Relaxed structures: CdAg4As2

In CdAg4As2, every Ag atom was replaced by Li or Au. Each began in the structure of CdAg4As2, and the atoms and the lattice relaxed within its symmetry.

CdAg4As2 (R-3m), unstable to distortion according to a learned potential, relaxed in PBEsol (VASP):
{"group": "R-3m", "cell": {"a": 4.639, "c": 20.303}, "sites": [["Ag", "6c", 0, 0, 0.1424], ["Ag", "6c", 0, 0, 0.4277], ["As", "6c", 0, 0, 0.2727], ["Cd", "3a", 0, 0, 0]]}

CdAg4As2 (R-3m), unstable to distortion according to a learned potential, relaxed in LDA (SIESTA):
{"group": "R-3m", "cell": {"a": 4.607, "c": 20.009}, "sites": [["Ag", "6c", 0, 0, 0.1429], ["Ag", "6c", 0, 0, 0.4289], ["As", "6c", 0, 0, 0.2749], ["Cd", "3a", 0, 0, 0]]}

CdLi4As2 (R-3m), relaxed in r2SCAN (VASP):
{"group": "R-3m", "cell": {"a": 4.375, "c": 21.443}, "sites": [["As", "6c", 0, 0, 0.255], ["Cd", "3a", 0, 0, 0], ["Li", "6c", 0, 0, 0.1319], ["Li", "6c", 0, 0, 0.3872]]}

CdLi4As2 (R-3m), relaxed in LDA (SIESTA):
{"group": "R-3m", "cell": {"a": 4.309, "c": 21.05}, "sites": [["As", "6c", 0, 0, 0.2551], ["Cd", "3a", 0, 0, 0], ["Li", "6c", 0, 0, 0.1317], ["Li", "6c", 0, 0, 0.3854]]}

CdAu4As2 (R-3m), unstable to distortion according to a learned potential, relaxed in r2SCAN (VASP) (doubtful: it relaxed to a cell whose proportions differ from the given one's by over 8%):
{"group": "R-3m", "cell": {"a": 4.572, "c": 22.626}, "sites": [["As", "6c", 0, 0, 0.2595], ["Au", "6c", 0, 0, 0.1445], ["Au", "6c", 0, 0, 0.4099], ["Cd", "3a", 0, 0, 0]]}

CdAu4As2 (R-3m), unstable to distortion according to a learned potential, relaxed in LDA (SIESTA):
{"group": "R-3m", "cell": {"a": 4.649, "c": 19.895}, "sites": [["As", "6c", 0, 0, 0.2756], ["Au", "6c", 0, 0, 0.1422], ["Au", "6c", 0, 0, 0.4254], ["Cd", "3a", 0, 0, 0]]}
